Relaxed structures: BiSb3Te3

In BiSb3Te3, every Te atom was replaced by S or Se. Each began in the structure of BiSb3Te3, and the atoms and the lattice relaxed within its symmetry.

BiSb3Te3 (R-3m), relaxed in rVV10 (our DFT code):
{"group": "R-3m", "cell": {"a": 4.437, "c": 85.015}, "sites": [["Bi", "6c", 0, 0, 0.037], ["Sb", "6c", 0, 0, 0.1808], ["Sb", "6c", 0, 0, 0.2483], ["Sb", "6c", 0, 0, 0.4678], ["Te", "6c", 0, 0, 0.1049], ["Te", "6c", 0, 0, 0.3171], ["Te", "6c", 0, 0, 0.395]]}

BiSb3Te3 (R-3m), relaxed in optPBE-vdW (VASP):
{"group": "R-3m", "cell": {"a": 4.417, "c": 86.099}, "sites": [["Bi", "6c", 0, 0, 0.0379], ["Sb", "6c", 0, 0, 0.1807], ["Sb", "6c", 0, 0, 0.2481], ["Sb", "6c", 0, 0, 0.4681], ["Te", "6c", 0, 0, 0.1049], ["Te", "6c", 0, 0, 0.3159], ["Te", "6c", 0, 0, 0.3956]]}

BiSb3S3 (R-3m), relaxed in rVV10 (our DFT code):
{"group": "R-3m", "cell": {"a": 4.152, "c": 78.75}, "sites": [["Bi", "6c", 0, 0, 0.0341], ["S", "6c", 0, 0, 0.0973], ["S", "6c", 0, 0, 0.3171], ["S", "6c", 0, 0, 0.3913], ["Sb", "6c", 0, 0, 0.1839], ["Sb", "6c", 0, 0, 0.2536], ["Sb", "6c", 0, 0, 0.4619]]}

BiSb3Se3 (R-3m), relaxed in rVV10 (our DFT code):
{"group": "R-3m", "cell": {"a": 4.257, "c": 81.09}, "sites": [["Bi", "6c", 0, 0, 0.035], ["Sb", "6c", 0, 0, 0.1828], ["Sb", "6c", 0, 0, 0.2516], ["Sb", "6c", 0, 0, 0.4642], ["Se", "6c", 0, 0, 0.1005], ["Se", "6c", 0, 0, 0.3176], ["Se", "6c", 0, 0, 0.3926]]}

BiSb3Se3 (R-3m), relaxed in optPBE-vdW (VASP):
{"group": "R-3m", "cell": {"a": 4.236, "c": 82.569}, "sites": [["Bi", "6c", 0, 0, 0.036], ["Sb", "6c", 0, 0, 0.1826], ["Sb", "6c", 0, 0, 0.2516], ["Sb", "6c", 0, 0, 0.4646], ["Se", "6c", 0, 0, 0.1002], ["Se", "6c", 0, 0, 0.3162], ["Se", "6c", 0, 0, 0.3931]]}

BiSb3Se3 (R-3m), held on the lattice of BiSb3Te3, relaxed in r2SCAN+D3(BJ) (our DFT code):
{"group": "R-3m", "cell": {"a": 4.334, "c": 84.869}, "sites": [["Bi", "6c", 0, 0, 0.0464], ["Sb", "6c", 0, 0, 0.1812], ["Sb", "6c", 0, 0, 0.2445], ["Sb", "6c", 0, 0, 0.4677], ["Se", "6c", 0, 0, 0.1056], ["Se", "6c", 0, 0, 0.304], ["Se", "6c", 0, 0, 0.4019]]}

BiSb3Se3 (R-3m), held on the lattice of BiSb3Te3, relaxed in rVV10 (our DFT code):
{"group": "R-3m", "cell": {"a": 4.438, "c": 85.019}, "sites": [["Bi", "6c", 0, 0, 0.0445], ["Sb", "6c", 0, 0, 0.1819], ["Sb", "6c", 0, 0, 0.2454], ["Sb", "6c", 0, 0, 0.4667], ["Se", "6c", 0, 0, 0.105], ["Se", "6c", 0, 0, 0.306], ["Se", "6c", 0, 0, 0.4005]]}
